Relaxed surfaces of Hf2Pd3P3 (Pnma)

Miller indices refer to the conventional cell with roughly a = 12.9 Å, b = 3.7 Å, c = 10.8 Å. A slab's termination, or an adsorbate's site, needn't be the most stable one. Unless it was free, the lattice is the bulk crystal's, which may come from another functional.

A (001) slab (8 Hf, 12 P and 12 Pd atoms), relaxed in PBEsol with the first 12 atoms held:
32
Lattice="3.6387 0 0 0 12.9192 0 0 0 24.4221" pbc="T T F"
Hf 0.91 6.465 10.368
Pd 0.91 9.258 11.043
P 0.91 11.601 11.131
Pd 2.729 0.349 11.18
Hf 0.91 2.879 11.168
P 2.729 5.026 11.56
P 0.91 7.893 12.862
Pd 0.91 12.57 13.242
P 2.729 1.318 13.291
Hf 2.729 10.04 13.254
Pd 2.729 3.661 13.379
Hf 2.729 6.454 14.054
P 2.729 11.173 7.458
P 0.91 5.189 7.861
Pd 2.729 6.762 7.901
Hf 0.91 9.341 8.104
Pd 0.91 2.74 8.313
Hf 0.91 12.706 8.694
P 2.729 1.653 9.186
Pd 2.729 4.402 9.33
P 2.729 8.258 9.676
Pd 2.729 10.809 9.819
Pd 0.91 2.111 14.603
P 0.91 4.662 14.746
Pd 0.91 8.517 15.092
P 0.91 11.266 15.236
Hf 2.729 0.213 15.728
Pd 2.729 10.18 16.11
Hf 2.729 3.578 16.318
Pd 0.91 6.158 16.521
P 2.729 7.73 16.561
P 0.91 1.747 16.964

A (101) slab (16 Hf, 24 P and 24 Pd atoms), relaxed in PBEsol with the first 30 atoms held:
64
Lattice="3.6387 0 0 0 16.7905 0 0 0 30.6747" pbc="T T F"
Pd 2.729 2.806 11.782
Pd 0.91 13.452 11.779
P 2.729 5.109 12.191
Pd 0.91 10.665 12.227
Hf 2.729 15.789 12.248
Pd 0.91 6.712 12.651
P 0.91 1.556 12.884
Hf 0.91 4.131 13.916
Hf 2.729 8.726 13.853
Hf 2.729 12.518 13.922
P 0.91 14.387 13.921
Pd 2.729 1.852 14.439
Pd 0.91 16.599 14.449
P 0.91 10.643 14.566
P 0.91 6.823 14.923
P 2.729 3.786 15.752
P 2.729 16.756 16.109
Pd 0.91 8.757 16.236
Pd 2.729 10.8 16.226
Hf 0.91 1.883 16.822
Hf 2.729 6.478 16.759
P 2.729 13.013 16.754
Hf 0.91 14.881 16.752
P 2.729 9.054 17.79
Pd 2.729 3.898 18.024
Hf 0.91 11.611 18.427
Pd 2.729 16.735 18.447
P 0.91 5.501 18.484
Pd 0.91 7.803 18.893
Pd 2.729 13.947 18.896
P 2.729 13.637 7.192
P 2.729 9.873 7.628
Pd 0.91 1.18 7.87
Hf 0.91 11.816 7.897
Pd 2.729 3.848 8.51
P 2.729 6.219 8.462
Hf 0.91 8.19 8.528
Hf 2.729 15.813 8.621
P 2.729 1.689 9.186
Pd 2.729 13.092 9.524
Pd 2.729 10.111 10.011
Hf 0.91 4.975 10.199
P 0.91 15.275 10.315
Pd 2.729 7.219 10.628
Pd 0.91 0.858 10.685
P 0.91 8.657 11.115
P 2.729 11.933 11.431
P 0.91 15.466 19.244
P 2.729 1.953 19.56
Pd 0.91 3.39 20.047
Pd 2.729 9.751 19.99
P 2.729 12.125 20.36
Hf 2.729 5.634 20.476
Pd 0.91 0.499 20.663
Pd 0.91 14.307 21.15
P 0.91 8.921 21.489
Hf 2.729 2.419 22.147
Hf 0.91 11.587 22.054
P 0.91 4.39 22.213
Pd 0.91 6.761 22.164
Pd 2.729 9.429 22.805
Hf 2.729 15.583 22.777
P 0.91 0.736 23.047
P 0.91 13.762 23.482

A (301) slab (24 Hf, 36 P and 36 Pd atoms), relaxed in PBEsol with the first 34 atoms held:
96
Lattice="3.6387 0 0 0 34.6704 0 0 0 26.7268" pbc="T T F"
P 2.729 29.926 11.234
Pd 0.91 7.265 11.496
Pd 0.91 16.411 11.599
Pd 2.729 18.583 11.72
Pd 2.729 27.729 11.823
P 0.91 5.068 12.085
P 0.91 14.191 12.335
Pd 0.91 0.988 12.367
P 0.91 33.339 12.48
Hf 0.91 10.219 12.596
P 0.91 23.612 12.57
Pd 2.729 12.563 12.694
Pd 2.729 31.768 12.673
Pd 0.91 25.937 12.804
P 2.729 8.193 12.881
Hf 2.729 3.425 12.976
Hf 0.91 20.764 12.966
P 0.91 18.009 13.285
Hf 0.91 29.49 13.373
Hf 2.729 15.457 13.942
P 2.729 26.938 14.03
Hf 0.91 6.851 14.34
Hf 2.729 24.182 14.35
P 0.91 2.083 14.434
Pd 2.729 19.009 14.511
Pd 0.91 13.178 14.642
Pd 0.91 32.384 14.622
Hf 2.729 0.057 14.72
P 2.729 21.335 14.745
P 2.729 11.608 14.836
Pd 2.729 9.288 14.948
P 2.729 30.755 14.98
P 2.729 5.208 15.23
Pd 0.91 17.217 15.493
Pd 2.729 10.109 7.308
Pd 0.91 32.394 7.779
Pd 2.729 18.426 7.955
P 0.91 22.606 8.014
P 0.91 8.932 8.081
P 0.91 30.014 8.113
P 0.91 4.388 8.298
P 2.729 33.542 8.5
Pd 2.729 2.997 8.616
Pd 0.91 6.704 8.594
P 0.91 13.654 8.581
Pd 2.729 21.266 8.649
Pd 0.91 16.023 8.822
Pd 0.91 24.753 8.88
Hf 2.729 28.56 9.094
Hf 0.91 0.565 9.158
Hf 0.91 11.267 9.195
Hf 0.91 19.298 9.715
Pd 2.729 8.634 9.767
P 2.729 17.053 9.828
P 0.91 26.835 10.115
Hf 2.729 5.481 10.162
Hf 2.729 14.212 10.334
Hf 0.91 31.522 10.312
Pd 0.91 22.517 10.499
Pd 0.91 3.205 10.652
P 2.729 1.661 10.765
P 2.729 11.078 10.902
Hf 2.729 24.844 10.862
Pd 2.729 33.796 10.881
P 2.729 20.844 11.018
Pd 0.91 26.512 15.549
Pd 2.729 28.557 15.702
Pd 2.729 2.911 15.782
P 0.91 14.97 16.047
Pd 0.91 11.004 16.235
P 0.91 24.267 16.309
P 0.91 33.717 16.45
Hf 0.91 20.134 16.456
Pd 2.729 7.071 16.653
P 0.91 8.593 16.662
Pd 2.729 22.467 16.773
Hf 0.91 30.869 17.01
Pd 0.91 1.384 17.101
Hf 2.729 13.29 17.213
P 2.729 18.178 17.211
Hf 0.91 4.598 17.277
Hf 2.729 25.869 17.586
P 0.91 27.821 17.686
Hf 2.729 9.862 18.118
Hf 2.729 34.029 18.109
Hf 0.91 16.349 18.177
P 2.729 2.152 18.358
Pd 2.729 20.291 18.431
Pd 2.729 29.115 18.429
P 0.91 11.756 18.481
Pd 0.91 23.726 18.571
P 2.729 31.54 18.701
P 2.729 5.813 18.829
Pd 0.91 7.275 18.75
P 2.729 14.962 19.166
P 2.729 22.46 19.285

A (201) slab (16 Hf, 24 P and 24 Pd atoms), relaxed in PBEsol with the first 23 atoms held:
64
Lattice="3.6387 0 0 0 25.0392 0 0 0 25.3989" pbc="T T F"
Pd 2.729 6.892 10.835
Pd 2.729 19.78 11.057
P 0.91 21.361 11.117
P 2.729 9.15 11.437
Hf 0.91 17.419 11.384
Pd 0.91 23.67 11.376
Pd 0.91 4.966 11.518
Hf 2.729 12.024 11.501
P 2.729 14.795 11.626
P 0.91 2.703 11.748
Hf 2.729 0.939 12.366
P 2.729 5.661 13.033
Hf 0.91 7.706 13.075
Pd 0.91 13.978 13.079
Pd 0.91 20.077 13.079
P 2.729 18.412 13.173
Pd 2.729 10.004 13.545
P 0.91 11.669 13.452
Pd 2.729 16.103 13.545
Hf 2.729 22.375 13.55
P 0.91 24.42 13.591
Hf 0.91 4.103 14.259
P 2.729 2.339 14.876
Pd 0.91 10.85 7.529
P 2.729 21.681 7.531
P 0.91 2.264 7.69
P 2.729 9.331 7.652
Pd 2.729 0.866 7.933
Pd 0.91 4.523 7.921
P 0.91 14.944 8.048
Pd 2.729 6.984 8.053
Hf 0.91 23.527 8.138
Hf 2.729 13.09 8.255
Hf 0.91 20.116 8.79
P 2.729 18.234 9.303
P 0.91 6.255 9.352
Pd 2.729 15.923 9.445
Hf 0.91 8.937 9.575
Hf 2.729 3.392 9.717
P 0.91 11.739 9.652
Pd 2.729 22.213 9.85
P 2.729 24.589 9.887
Pd 0.91 1.115 10.007
Pd 0.91 14.04 10.335
Pd 2.729 24.93 14.98
P 0.91 15.514 15.113
P 0.91 21.19 15.09
Hf 0.91 18.249 15.219
Pd 2.729 6.219 15.307
Hf 2.729 12.525 15.271
P 2.729 8.548 15.39
Pd 0.91 10.245 15.533
Pd 0.91 23.318 16.329
Pd 2.729 16.351 16.407
Hf 0.91 1.306 16.535
Pd 2.729 3.816 16.694
Pd 0.91 13.919 16.738
P 0.91 5.387 16.804
Pd 0.91 7.766 16.784
Hf 2.729 21.136 16.776
P 2.729 18.672 17.017
P 0.91 11.682 17.435
P 2.729 24.482 17.463
Hf 2.729 9.846 17.602
